Relaxed structures from a DFT study of these cases:
- the reaction OH* + tBuCOOH → O2CtBu* + H2O (tBuCOOH = pivalic acid) on amorphous Al2O3 with 7.2 OH per nm²
- the reaction tBuCOOH → O2CtBu* + H* (by O-H scission; tBuCOOH = pivalic acid) on amorphous Al2O3 with 7.2 OH per nm²
- pivalic acid adsorbed on amorphous Al2O3 with 7.2 OH per nm²

They can include metastable forms and reference structures, such as a clean host or a free molecule. Learned potentials proposed many of the starting structures, and made any amorphous part.

A slab (Al36C5H24O63), relaxed in r2SCAN+rVV10 with the first 52 atoms held:
128
Lattice="10.3634 0 0 -0.0736 10.699 0 0 0 32.5" pbc="T T F"
H 0.559 4.656 6
H 9.607 0.713 6.198
H 5.632 10.403 6.731
O 0.467 5.129 6.828
O 9.748 10.666 6.761
H 9.216 6.821 7.071
O 5.081 10.394 7.52
H 5.85 3.325 7.611
H 1.074 0.032 7.696
O 8.667 6.339 7.703
O 9.895 2.857 7.856
O 7.309 9.059 7.923
O 7.394 1.112 8.008
O 5.21 2.731 8.013
O 2.407 3.369 8.13
Al 9.449 4.684 8.081
Al 1.776 5.05 8.104
O 2.843 6.349 8.106
Al 8.641 10.293 8.097
O 1.708 0.529 8.281
Al 1.059 2.227 8.485
Al 5.694 1.061 8.626
O 7.882 4.029 8.639
O 9.609 8.793 8.656
Al 8.473 2.212 8.85
Al 5.698 9.097 8.78
Al 8.071 7.672 8.858
O 3.776 9.044 9.201
Al 3.864 3.176 9.336
O 0.419 4.942 9.326
O 9.387 0.712 9.424
Al 3.141 7.388 9.432
O 4.031 1.361 9.509
O 6.329 7.542 9.528
Al 2.936 10.63 9.5
O 5.972 10.427 9.972
Al 6.879 4.149 10.114
O 0.801 2.328 10.245
O 5.134 4.168 10.174
Al 10.305 8.272 10.16
O 1.593 7.613 10.329
O 9.011 7.104 10.36
O 7.605 2.534 10.503
O 2.728 4.054 10.619
Al 0.226 0.58 10.739
O 4.096 6.629 10.674
Al 0.954 4.024 10.782
O 1.936 10.629 10.955
O 7.274 5.504 11.122
Al 5.875 6.843 11.183
O 9.971 9.604 11.252
Al 4.009 4.947 11.604
Al 5.89 10.11 11.642
Al 8.885 5.934 11.715
O 10.064 4.553 11.949
Al 8.015 1.809 12.084
Al 2.004 7.284 12.077
O 9.732 1.297 12.226
O 6.371 8.439 12.205
O 4.389 10.554 12.495
O 6.882 0.546 12.586
O 2.484 5.656 12.565
O 5.238 5.97 12.619
O 0.305 7.462 12.675
Al 2.555 10.398 12.682
O 4.499 3.583 12.784
Al 10.106 9.151 12.901
O 2.774 8.537 13.056
O 7.632 3.097 13.187
O 2.305 1.447 13.317
O 8.645 5.978 13.506
O 0.906 10.241 13.524
Al 0.402 1.229 13.732
Al 3.523 2.551 13.797
Al 6.027 3.36 13.776
Al 9.662 4.394 13.826
Al 7.083 8.463 13.886
Al 5.374 0.228 14.028
O 8.826 8.667 13.969
Al 2.264 5.409 14.296
Al 5.174 6.135 14.326
O 0.175 2.896 14.37
Al 9.958 7.041 14.427
O 5.08 1.912 14.498
O 0.567 5.517 14.55
H 1.628 3.358 14.834
O 2.585 3.717 14.796
O 6.619 9.963 14.785
O 6.008 4.692 14.923
O 3.522 6.549 14.877
O 6.5 7.142 14.871
Al 2.876 8.336 14.919
O 3.899 9.996 14.907
O 9.529 0.815 15.063
O 1.035 8.036 15.166
O 8.638 4.182 15.339
Al 7.59 5.621 15.444
Al 8.044 10.63 15.636
Al 9.179 2.534 15.694
O 8.951 6.827 15.947
H 3.929 10.031 15.881
H 0.97 8.103 16.127
O 7.577 1.595 16.174
H 8.647 7.672 16.333
H 6.73 1.942 16.457
O 3.043 8.554 16.701
O 8.391 9.463 16.886
O 7.085 5.483 17.246
H 3.391 7.82 17.206
O 9.83 2.892 17.317
H 9.172 9.634 17.414
H 9.11 3.939 17.917
H 10.028 2.208 17.957
H 5.945 7.547 18.3
C 7.645 5.375 18.356
O 8.656 4.632 18.62
H 5.044 6.142 18.886
H 8.329 7.912 18.966
C 5.808 6.876 19.149
C 7.12 6.191 19.527
C 8.19 7.256 19.827
H 5.448 7.46 19.998
H 9.142 6.793 20.086
H 6.194 4.502 20.544
C 6.929 5.284 20.747
H 7.856 7.868 20.668
H 7.866 4.811 21.036
H 6.564 5.88 21.586

A slab (Al36C5H24O63), relaxed in r2SCAN+rVV10 with the first 52 atoms held:
128
Lattice="10.3634 0 0 -0.0736 10.699 0 0 0 32.5" pbc="T T F"
H 0.559 4.656 6
H 9.607 0.713 6.198
H 5.632 10.403 6.731
O 0.467 5.129 6.828
O 9.748 10.666 6.761
H 9.216 6.821 7.071
O 5.081 10.394 7.52
H 5.85 3.325 7.611
H 1.074 0.032 7.696
O 8.667 6.339 7.703
O 9.895 2.857 7.856
O 7.309 9.059 7.923
O 7.394 1.112 8.008
O 5.21 2.731 8.013
O 2.407 3.369 8.13
Al 9.449 4.684 8.081
Al 1.776 5.05 8.104
O 2.843 6.349 8.106
Al 8.641 10.293 8.097
O 1.708 0.529 8.281
Al 1.059 2.227 8.485
Al 5.694 1.061 8.626
O 7.882 4.029 8.639
O 9.609 8.793 8.656
Al 8.473 2.212 8.85
Al 5.698 9.097 8.78
Al 8.071 7.672 8.858
O 3.776 9.044 9.201
Al 3.864 3.176 9.336
O 0.419 4.942 9.326
O 9.387 0.712 9.424
Al 3.141 7.388 9.432
O 4.031 1.361 9.509
O 6.329 7.542 9.528
Al 2.936 10.63 9.5
O 5.972 10.427 9.972
Al 6.879 4.149 10.114
O 0.801 2.328 10.245
O 5.134 4.168 10.174
Al 10.305 8.272 10.16
O 1.593 7.613 10.329
O 9.011 7.104 10.36
O 7.605 2.534 10.503
O 2.728 4.054 10.619
Al 0.226 0.58 10.739
O 4.096 6.629 10.674
Al 0.954 4.024 10.782
O 1.936 10.629 10.955
O 7.274 5.504 11.122
Al 5.875 6.843 11.183
O 9.971 9.604 11.252
Al 4.009 4.947 11.604
Al 5.9 10.11 11.643
Al 8.882 5.944 11.714
O 10.049 4.546 11.948
Al 8.024 1.809 12.079
Al 1.997 7.269 12.08
O 9.752 1.319 12.229
O 6.377 8.437 12.204
O 4.396 10.539 12.495
O 6.901 0.546 12.576
O 2.479 5.648 12.566
O 5.236 5.969 12.618
O 0.285 7.444 12.665
Al 2.562 10.39 12.683
O 4.513 3.554 12.756
Al 10.097 9.134 12.898
O 2.759 8.531 13.052
O 7.656 3.102 13.186
O 2.314 1.429 13.334
O 8.622 5.973 13.512
O 0.896 10.221 13.528
Al 0.426 1.201 13.718
Al 3.503 2.589 13.836
Al 6.025 3.348 13.751
Al 9.628 4.401 13.799
Al 7.073 8.462 13.89
Al 5.351 0.226 14.036
O 8.819 8.664 13.976
Al 2.271 5.355 14.309
Al 5.159 6.124 14.326
O 0.271 2.914 14.374
Al 9.961 7.03 14.431
O 5.091 1.91 14.501
O 0.552 5.5 14.527
H 1.227 3.267 14.655
O 2.605 3.726 14.799
O 6.616 9.973 14.781
O 6.025 4.684 14.899
O 3.512 6.552 14.872
O 6.489 7.138 14.873
Al 2.867 8.318 14.917
O 3.888 9.986 14.904
O 9.486 0.886 15.005
O 1.021 8.027 15.162
O 8.648 4.152 15.318
Al 7.586 5.61 15.408
Al 8.046 10.636 15.623
Al 9.132 2.524 15.777
O 8.947 6.803 15.946
H 3.899 10.024 15.878
H 0.942 8.144 16.118
O 7.582 1.581 16.266
H 8.662 7.652 16.339
H 6.71 1.915 16.482
O 3.019 8.559 16.698
O 8.433 9.461 16.846
O 7.11 5.416 17.228
H 3.404 7.845 17.206
O 9.838 2.785 17.376
H 0.391 3.065 17.425
H 9.057 9.731 17.522
H 9.035 3.929 18.007
H 6.379 7.825 18.066
C 7.662 5.401 18.34
H 5.207 6.615 18.605
O 8.632 4.619 18.68
C 6.059 7.222 18.917
H 8.766 7.776 18.979
C 7.194 6.343 19.436
H 5.731 7.895 19.711
C 8.395 7.215 19.838
H 9.206 6.609 20.24
H 5.876 4.88 20.372
C 6.727 5.511 20.638
H 8.076 7.929 20.599
H 7.529 4.877 21.014
H 6.411 6.184 21.437

A slab (Al36C5H24O63), relaxed in r2SCAN+rVV10 with the first 52 atoms held:
128
Lattice="10.3634 0 0 -0.0736 10.699 0 0 0 32.5" pbc="T T F"
H 0.559 4.656 6
H 9.607 0.713 6.198
H 5.632 10.403 6.731
O 0.467 5.129 6.828
O 9.748 10.666 6.761
H 9.216 6.821 7.071
O 5.081 10.394 7.52
H 5.85 3.325 7.611
H 1.074 0.032 7.696
O 8.667 6.339 7.703
O 9.895 2.857 7.856
O 7.309 9.059 7.923
O 7.394 1.112 8.008
O 5.21 2.731 8.013
O 2.407 3.369 8.13
Al 9.449 4.684 8.081
Al 1.776 5.05 8.104
O 2.843 6.349 8.106
Al 8.641 10.293 8.097
O 1.708 0.529 8.281
Al 1.059 2.227 8.485
Al 5.694 1.061 8.626
O 7.882 4.029 8.639
O 9.609 8.793 8.656
Al 8.473 2.212 8.85
Al 5.698 9.097 8.78
Al 8.071 7.672 8.858
O 3.776 9.044 9.201
Al 3.864 3.176 9.336
O 0.419 4.942 9.326
O 9.387 0.712 9.424
Al 3.141 7.388 9.432
O 4.031 1.361 9.509
O 6.329 7.542 9.528
Al 2.936 10.63 9.5
O 5.972 10.427 9.972
Al 6.879 4.149 10.114
O 0.801 2.328 10.245
O 5.134 4.168 10.174
Al 10.305 8.272 10.16
O 1.593 7.613 10.329
O 9.011 7.104 10.36
O 7.605 2.534 10.503
O 2.728 4.054 10.619
Al 0.226 0.58 10.739
O 4.096 6.629 10.674
Al 0.954 4.024 10.782
O 1.936 10.629 10.955
O 7.274 5.504 11.122
Al 5.875 6.843 11.183
O 9.971 9.604 11.252
Al 4.009 4.947 11.604
Al 5.891 10.117 11.64
Al 8.893 5.931 11.7
O 10.057 4.553 11.95
Al 8.018 1.816 12.086
Al 1.992 7.274 12.088
O 9.743 1.32 12.214
O 6.382 8.442 12.184
O 4.39 10.525 12.498
O 6.892 0.552 12.568
O 2.483 5.657 12.574
O 5.232 5.976 12.624
O 0.269 7.422 12.666
Al 2.553 10.399 12.684
O 4.518 3.566 12.754
Al 10.099 9.123 12.897
O 2.728 8.543 13.078
O 7.637 3.127 13.172
O 2.328 1.413 13.341
O 8.618 5.922 13.515
O 0.872 10.232 13.541
Al 0.396 1.214 13.721
Al 3.508 2.587 13.829
Al 6.014 3.334 13.763
Al 9.68 4.353 13.813
Al 7.069 8.489 13.863
Al 5.359 0.223 14.036
O 8.823 8.619 13.973
O 0.337 2.932 14.272
Al 2.275 5.357 14.315
Al 5.125 6.14 14.33
O 5.088 1.906 14.471
O 0.556 5.516 14.545
Al 9.965 7.037 14.466
H 1.249 3.252 14.626
O 2.669 3.753 14.801
O 6.493 7.136 14.806
O 6.638 9.974 14.758
O 6.042 4.709 14.912
O 3.489 6.585 14.894
O 3.945 9.918 14.937
O 9.406 0.949 14.953
Al 2.862 8.354 14.953
Al 7.64 5.621 15.09
O 0.982 8.063 15.193
O 8.643 4.117 15.343
Al 8.061 10.615 15.633
Al 9.052 2.488 15.924
O 8.858 6.722 15.942
H 4.162 10.121 15.875
H 0.713 8.537 15.99
O 7.554 1.469 16.385
H 8.586 7.571 16.351
O 8.601 9.375 16.734
H 6.685 1.539 16.808
O 3.009 8.534 16.764
O 4.971 0.48 17.18
H 5.048 3.124 17.22
H 3.291 3.233 17.207
O 10.089 2.52 17.294
H 2.829 7.744 17.275
H 0.072 3.364 17.581
H 8.751 9.621 17.648
H 3.056 9.748 17.627
C 4.166 3.183 17.859
C 4.076 0.718 17.999
O 3.005 10.605 18.215
H 4.221 4.111 18.433
C 4.078 1.996 18.827
H 6.241 1.884 19.125
H 1.92 2.109 19.066
C 5.328 1.958 19.719
C 2.819 2.118 19.683
H 2.853 3.059 20.237
H 5.378 2.874 20.31
H 5.297 1.111 20.408
H 2.743 1.301 20.4

A slab (Al36C5H24O63), relaxed in r2SCAN+rVV10 with the first 52 atoms held:
128
Lattice="10.3634 0 0 -0.0736 10.699 0 0 0 32.5" pbc="T T F"
H 0.559 4.656 6
H 9.607 0.713 6.198
H 5.632 10.403 6.731
O 0.467 5.129 6.828
O 9.748 10.666 6.761
H 9.216 6.821 7.071
O 5.081 10.394 7.52
H 5.85 3.325 7.611
H 1.074 0.032 7.696
O 8.667 6.339 7.703
O 9.895 2.857 7.856
O 7.309 9.059 7.923
O 7.394 1.112 8.008
O 5.21 2.731 8.013
O 2.407 3.369 8.13
Al 9.449 4.684 8.081
Al 1.776 5.05 8.104
O 2.843 6.349 8.106
Al 8.641 10.293 8.097
O 1.708 0.529 8.281
Al 1.059 2.227 8.485
Al 5.694 1.061 8.626
O 7.882 4.029 8.639
O 9.609 8.793 8.656
Al 8.473 2.212 8.85
Al 5.698 9.097 8.78
Al 8.071 7.672 8.858
O 3.776 9.044 9.201
Al 3.864 3.176 9.336
O 0.419 4.942 9.326
O 9.387 0.712 9.424
Al 3.141 7.388 9.432
O 4.031 1.361 9.509
O 6.329 7.542 9.528
Al 2.936 10.63 9.5
O 5.972 10.427 9.972
Al 6.879 4.149 10.114
O 0.801 2.328 10.245
O 5.134 4.168 10.174
Al 10.305 8.272 10.16
O 1.593 7.613 10.329
O 9.011 7.104 10.36
O 7.605 2.534 10.503
O 2.728 4.054 10.619
Al 0.226 0.58 10.739
O 4.096 6.629 10.674
Al 0.954 4.024 10.782
O 1.936 10.629 10.955
O 7.274 5.504 11.122
Al 5.875 6.843 11.183
O 9.971 9.604 11.252
Al 4.009 4.947 11.604
Al 5.887 10.108 11.642
Al 8.885 5.935 11.718
O 10.065 4.551 11.954
Al 8.011 1.807 12.084
Al 2.001 7.283 12.076
O 9.733 1.306 12.22
O 6.37 8.44 12.207
O 4.387 10.553 12.494
O 6.879 0.545 12.585
O 2.482 5.655 12.564
O 5.237 5.972 12.618
O 0.302 7.456 12.674
Al 2.553 10.397 12.683
O 4.498 3.583 12.782
Al 10.102 9.147 12.902
O 2.769 8.535 13.056
O 7.627 3.096 13.183
O 2.301 1.447 13.312
O 8.644 5.972 13.511
O 0.901 10.241 13.525
Al 0.392 1.227 13.727
Al 3.521 2.55 13.792
Al 6.024 3.358 13.777
Al 9.662 4.389 13.827
Al 7.082 8.468 13.891
Al 5.372 0.229 14.027
O 8.825 8.655 13.97
Al 2.265 5.407 14.294
Al 5.172 6.137 14.325
O 0.195 2.895 14.389
Al 9.954 7.039 14.431
O 5.075 1.912 14.496
O 0.567 5.514 14.555
H 1.607 3.351 14.787
O 2.575 3.713 14.79
O 6.618 9.97 14.79
O 6.004 4.693 14.921
O 3.519 6.548 14.878
O 6.498 7.143 14.872
Al 2.871 8.336 14.92
O 3.892 9.999 14.902
O 9.487 0.825 15.021
O 1.03 8.038 15.163
O 8.632 4.17 15.328
Al 7.589 5.616 15.436
Al 9.177 2.526 15.707
Al 8.033 10.64 15.658
H 3.916 10.036 15.875
O 8.95 6.817 15.952
H 0.949 8.148 16.12
O 7.588 1.607 16.22
H 8.657 7.663 16.347
H 6.77 1.949 16.581
O 3.038 8.562 16.697
O 8.384 9.46 16.889
O 7.094 5.45 17.242
H 3.405 7.842 17.21
O 9.815 2.781 17.357
H 0.372 3.033 17.453
H 9.047 9.707 17.536
H 9.041 3.85 17.956
H 6.15 7.657 18.239
C 7.634 5.335 18.358
O 8.594 4.533 18.652
H 5.104 6.344 18.797
H 8.553 7.784 18.992
C 5.923 7.005 19.084
C 7.151 6.202 19.51
C 8.305 7.16 19.853
H 5.59 7.624 19.919
H 9.192 6.609 20.162
H 6.025 4.615 20.49
C 6.828 5.318 20.72
H 7.993 7.815 20.669
H 7.703 4.752 21.038
H 6.497 5.948 21.547

A slab (Al36C5H24O63), relaxed in r2SCAN+rVV10 with the first 52 atoms held:
128
Lattice="10.3634 0 0 -0.0736 10.699 0 0 0 32.5" pbc="T T F"
H 0.559 4.656 6
H 9.607 0.713 6.198
H 5.632 10.403 6.731
O 0.467 5.129 6.828
O 9.748 10.666 6.761
H 9.216 6.821 7.071
O 5.081 10.394 7.52
H 5.85 3.325 7.611
H 1.074 0.032 7.696
O 8.667 6.339 7.703
O 9.895 2.857 7.856
O 7.309 9.059 7.923
O 7.394 1.112 8.008
O 5.21 2.731 8.013
O 2.407 3.369 8.13
Al 9.449 4.684 8.081
Al 1.776 5.05 8.104
O 2.843 6.349 8.106
Al 8.641 10.293 8.097
O 1.708 0.529 8.281
Al 1.059 2.227 8.485
Al 5.694 1.061 8.626
O 7.882 4.029 8.639
O 9.609 8.793 8.656
Al 8.473 2.212 8.85
Al 5.698 9.097 8.78
Al 8.071 7.672 8.858
O 3.776 9.044 9.201
Al 3.864 3.176 9.336
O 0.419 4.942 9.326
O 9.387 0.712 9.424
Al 3.141 7.388 9.432
O 4.031 1.361 9.509
O 6.329 7.542 9.528
Al 2.936 10.63 9.5
O 5.972 10.427 9.972
Al 6.879 4.149 10.114
O 0.801 2.328 10.245
O 5.134 4.168 10.174
Al 10.305 8.272 10.16
O 1.593 7.613 10.329
O 9.011 7.104 10.36
O 7.605 2.534 10.503
O 2.728 4.054 10.619
Al 0.226 0.58 10.739
O 4.096 6.629 10.674
Al 0.954 4.024 10.782
O 1.936 10.629 10.955
O 7.274 5.504 11.122
Al 5.875 6.843 11.183
O 9.971 9.604 11.252
Al 4.009 4.947 11.604
Al 5.89 10.117 11.64
Al 8.893 5.93 11.699
O 10.059 4.554 11.951
Al 8.017 1.816 12.086
Al 1.993 7.274 12.09
O 9.743 1.323 12.213
O 6.381 8.441 12.181
O 4.39 10.525 12.498
O 6.892 0.551 12.568
O 2.486 5.657 12.579
O 5.232 5.976 12.625
O 0.271 7.423 12.667
Al 2.554 10.401 12.684
O 4.516 3.567 12.754
Al 10.101 9.124 12.898
O 2.728 8.544 13.079
O 7.632 3.126 13.17
O 2.329 1.416 13.342
O 8.621 5.925 13.513
O 0.873 10.235 13.54
Al 0.397 1.218 13.72
Al 3.508 2.589 13.831
Al 6.012 3.335 13.764
Al 9.687 4.357 13.814
Al 7.07 8.486 13.858
Al 5.361 0.224 14.036
O 8.823 8.623 13.972
O 0.345 2.935 14.272
Al 2.28 5.359 14.322
Al 5.124 6.142 14.33
O 5.086 1.906 14.473
O 0.56 5.518 14.549
Al 9.967 7.038 14.466
H 1.253 3.253 14.63
O 2.682 3.757 14.815
O 6.495 7.135 14.804
O 6.636 9.967 14.754
O 9.406 0.953 14.946
O 6.04 4.709 14.913
O 3.491 6.592 14.9
O 3.948 9.918 14.937
Al 2.859 8.359 14.956
Al 7.64 5.621 15.087
O 0.98 8.066 15.192
O 8.642 4.118 15.334
Al 8.065 10.609 15.619
Al 9.027 2.486 15.922
O 8.858 6.722 15.94
H 4.167 10.112 15.875
H 0.713 8.537 15.991
H 8.587 7.571 16.349
O 7.54 1.46 16.357
O 8.61 9.375 16.726
H 6.683 1.533 16.804
O 2.993 8.56 16.769
O 4.996 0.481 17.175
O 10.011 2.521 17.326
H 2.806 3.05 17.325
H 2.825 7.771 17.288
H 5.333 3.15 17.409
H 0.083 3.339 17.561
H 8.779 9.629 17.634
H 3.062 9.787 17.644
C 4.109 0.745 17.99
O 3.028 10.643 18.226
C 2.795 2.793 18.388
C 5.296 2.893 18.471
H 1.905 2.199 18.587
C 4.072 2.039 18.789
H 6.225 2.39 18.752
H 2.738 3.722 18.962
H 5.243 3.825 19.037
C 4.029 1.698 20.283
H 3.143 1.112 20.524
H 4.914 1.134 20.587
H 4.002 2.623 20.863

A slab (Al36C5H24O63), relaxed in r2SCAN+rVV10 with the first 52 atoms held:
128
Lattice="10.3634 0 0 -0.0736 10.699 0 0 0 32.5" pbc="T T F"
H 0.559 4.656 6
H 9.607 0.713 6.198
H 5.632 10.403 6.731
O 0.467 5.129 6.828
O 9.748 10.666 6.761
H 9.216 6.821 7.071
O 5.081 10.394 7.52
H 5.85 3.325 7.611
H 1.074 0.032 7.696
O 8.667 6.339 7.703
O 9.895 2.857 7.856
O 7.309 9.059 7.923
O 7.394 1.112 8.008
O 5.21 2.731 8.013
O 2.407 3.369 8.13
Al 9.449 4.684 8.081
Al 1.776 5.05 8.104
O 2.843 6.349 8.106
Al 8.641 10.293 8.097
O 1.708 0.529 8.281
Al 1.059 2.227 8.485
Al 5.694 1.061 8.626
O 7.882 4.029 8.639
O 9.609 8.793 8.656
Al 8.473 2.212 8.85
Al 5.698 9.097 8.78
Al 8.071 7.672 8.858
O 3.776 9.044 9.201
Al 3.864 3.176 9.336
O 0.419 4.942 9.326
O 9.387 0.712 9.424
Al 3.141 7.388 9.432
O 4.031 1.361 9.509
O 6.329 7.542 9.528
Al 2.936 10.63 9.5
O 5.972 10.427 9.972
Al 6.879 4.149 10.114
O 0.801 2.328 10.245
O 5.134 4.168 10.174
Al 10.305 8.272 10.16
O 1.593 7.613 10.329
O 9.011 7.104 10.36
O 7.605 2.534 10.503
O 2.728 4.054 10.619
Al 0.226 0.58 10.739
O 4.096 6.629 10.674
Al 0.954 4.024 10.782
O 1.936 10.629 10.955
O 7.274 5.504 11.122
Al 5.875 6.843 11.183
O 9.971 9.604 11.252
Al 4.009 4.947 11.604
Al 5.914 10.109 11.643
Al 8.88 5.945 11.713
O 10.049 4.552 11.948
Al 8.032 1.811 12.076
Al 1.991 7.272 12.085
O 9.759 1.322 12.225
O 6.387 8.428 12.196
O 4.404 10.531 12.486
O 6.919 0.543 12.569
O 2.475 5.65 12.565
O 5.235 5.971 12.623
O 0.274 7.459 12.679
Al 2.569 10.388 12.681
O 4.522 3.553 12.75
Al 10.092 9.15 12.905
O 2.762 8.529 13.055
O 7.664 3.099 13.192
O 2.326 1.434 13.319
O 8.628 5.989 13.513
O 0.907 10.227 13.519
Al 0.449 1.212 13.704
Al 6.03 3.35 13.746
Al 3.509 2.594 13.834
Al 9.637 4.41 13.802
Al 7.061 8.446 13.884
Al 5.334 0.222 14.032
O 8.805 8.739 14.013
Al 2.276 5.35 14.311
Al 5.154 6.118 14.334
O 0.272 2.92 14.353
Al 9.974 7.028 14.444
O 5.098 1.91 14.499
O 0.56 5.506 14.528
H 1.21 3.267 14.67
O 2.62 3.729 14.795
O 6.581 9.951 14.756
O 6.027 4.679 14.904
O 3.507 6.557 14.874
O 6.49 7.128 14.878
Al 2.865 8.324 14.923
O 3.85 10.017 14.895
O 9.516 0.874 14.985
O 1.01 8.048 15.167
O 8.655 4.147 15.323
Al 7.585 5.604 15.423
Al 8.084 10.567 15.524
Al 9.099 2.496 15.744
O 8.946 6.808 15.941
H 3.863 10.081 15.866
H 0.862 8.314 16.083
O 7.562 1.5 16.198
H 6.66 1.817 16.292
H 8.669 7.662 16.332
O 3.063 8.591 16.687
O 8.512 9.444 16.796
H 3.133 7.82 17.248
O 9.812 2.83 17.325
O 7.149 5.4 17.252
H 8.151 9.597 17.67
H 10.061 2.133 17.933
H 9.154 3.945 17.959
H 6.514 7.85 17.981
C 7.793 5.449 18.318
O 8.79 4.698 18.621
H 5.363 6.729 18.691
H 9.011 7.803 18.813
C 6.252 7.324 18.901
C 7.4 6.447 19.395
C 8.636 7.305 19.709
H 6 8.06 19.667
H 9.441 6.695 20.117
H 6.116 5.032 20.449
H 8.366 8.066 20.444
C 6.979 5.669 20.651
H 7.795 5.046 21.015
H 6.702 6.375 21.436

A slab (Al36H14O61), relaxed in r2SCAN+rVV10 with the first 52 atoms held:
111
Lattice="10.3634 0 0 -0.0736 10.699 0 0 0 32.5" pbc="T T F"
H 0.559 4.656 6
H 9.607 0.713 6.198
H 5.632 10.403 6.731
O 0.467 5.129 6.828
O 9.748 10.666 6.761
H 9.216 6.821 7.071
O 5.081 10.394 7.52
H 5.85 3.325 7.611
H 1.074 0.032 7.696
O 8.667 6.339 7.703
O 9.895 2.857 7.856
O 7.309 9.059 7.923
O 7.394 1.112 8.008
O 5.21 2.731 8.013
O 2.407 3.369 8.13
Al 9.449 4.684 8.081
Al 1.776 5.05 8.104
O 2.843 6.349 8.106
Al 8.641 10.293 8.097
O 1.708 0.529 8.281
Al 1.059 2.227 8.485
Al 5.694 1.061 8.626
O 7.882 4.029 8.639
O 9.609 8.793 8.656
Al 8.473 2.212 8.85
Al 5.698 9.097 8.78
Al 8.071 7.672 8.858
O 3.776 9.044 9.201
Al 3.864 3.176 9.336
O 0.419 4.942 9.326
O 9.387 0.712 9.424
Al 3.141 7.388 9.432
O 4.031 1.361 9.509
O 6.329 7.542 9.528
Al 2.936 10.63 9.5
O 5.972 10.427 9.972
Al 6.879 4.149 10.114
O 0.801 2.328 10.245
O 5.134 4.168 10.174
Al 10.305 8.272 10.16
O 1.593 7.613 10.329
O 9.011 7.104 10.36
O 7.605 2.534 10.503
O 2.728 4.054 10.619
Al 0.226 0.58 10.739
O 4.096 6.629 10.674
Al 0.954 4.024 10.782
O 1.936 10.629 10.955
O 7.274 5.504 11.122
Al 5.875 6.843 11.183
O 9.971 9.604 11.252
Al 4.009 4.947 11.604
Al 5.877 10.119 11.64
Al 8.893 5.927 11.705
O 10.069 4.555 11.956
Al 8.004 1.817 12.092
Al 1.993 7.278 12.081
O 9.725 1.311 12.205
O 6.367 8.454 12.197
O 4.38 10.548 12.499
O 6.867 0.554 12.585
O 2.482 5.653 12.57
O 5.237 5.973 12.62
O 0.284 7.437 12.67
Al 2.548 10.401 12.684
O 4.488 3.602 12.81
Al 10.101 9.14 12.902
O 2.751 8.534 13.065
O 7.597 3.121 13.168
O 2.305 1.442 13.305
O 8.629 5.931 13.512
O 0.893 10.242 13.523
Al 0.377 1.228 13.719
Al 3.508 2.551 13.804
Al 6.011 3.35 13.804
Al 9.71 4.349 13.832
Al 7.075 8.519 13.876
Al 5.37 0.239 14.031
O 8.824 8.618 13.959
Al 2.263 5.399 14.303
Al 5.148 6.158 14.323
O 0.223 2.89 14.357
O 5.066 1.916 14.502
O 0.564 5.526 14.547
Al 9.959 7.048 14.456
O 2.594 3.72 14.816
O 6.503 7.155 14.805
O 6.63 10.001 14.794
H 1.641 3.347 14.879
O 6.04 4.729 14.933
O 3.504 6.559 14.884
Al 2.855 8.35 14.933
O 3.904 9.991 14.908
O 9.439 0.838 14.961
Al 7.661 5.629 15.102
O 0.996 8.052 15.172
O 8.649 4.15 15.346
Al 8.04 10.663 15.691
Al 9.282 2.527 15.792
O 8.865 6.758 15.941
H 3.931 10.054 15.879
H 0.863 8.322 16.089
H 8.566 7.601 16.341
O 7.663 1.595 16.352
O 3.02 8.608 16.693
O 8.409 9.4 16.829
H 6.992 1.893 16.966
O 10.257 2.645 17.209
H 3.044 7.856 17.282
H 8.857 9.593 17.652
H 0.013 1.926 17.824
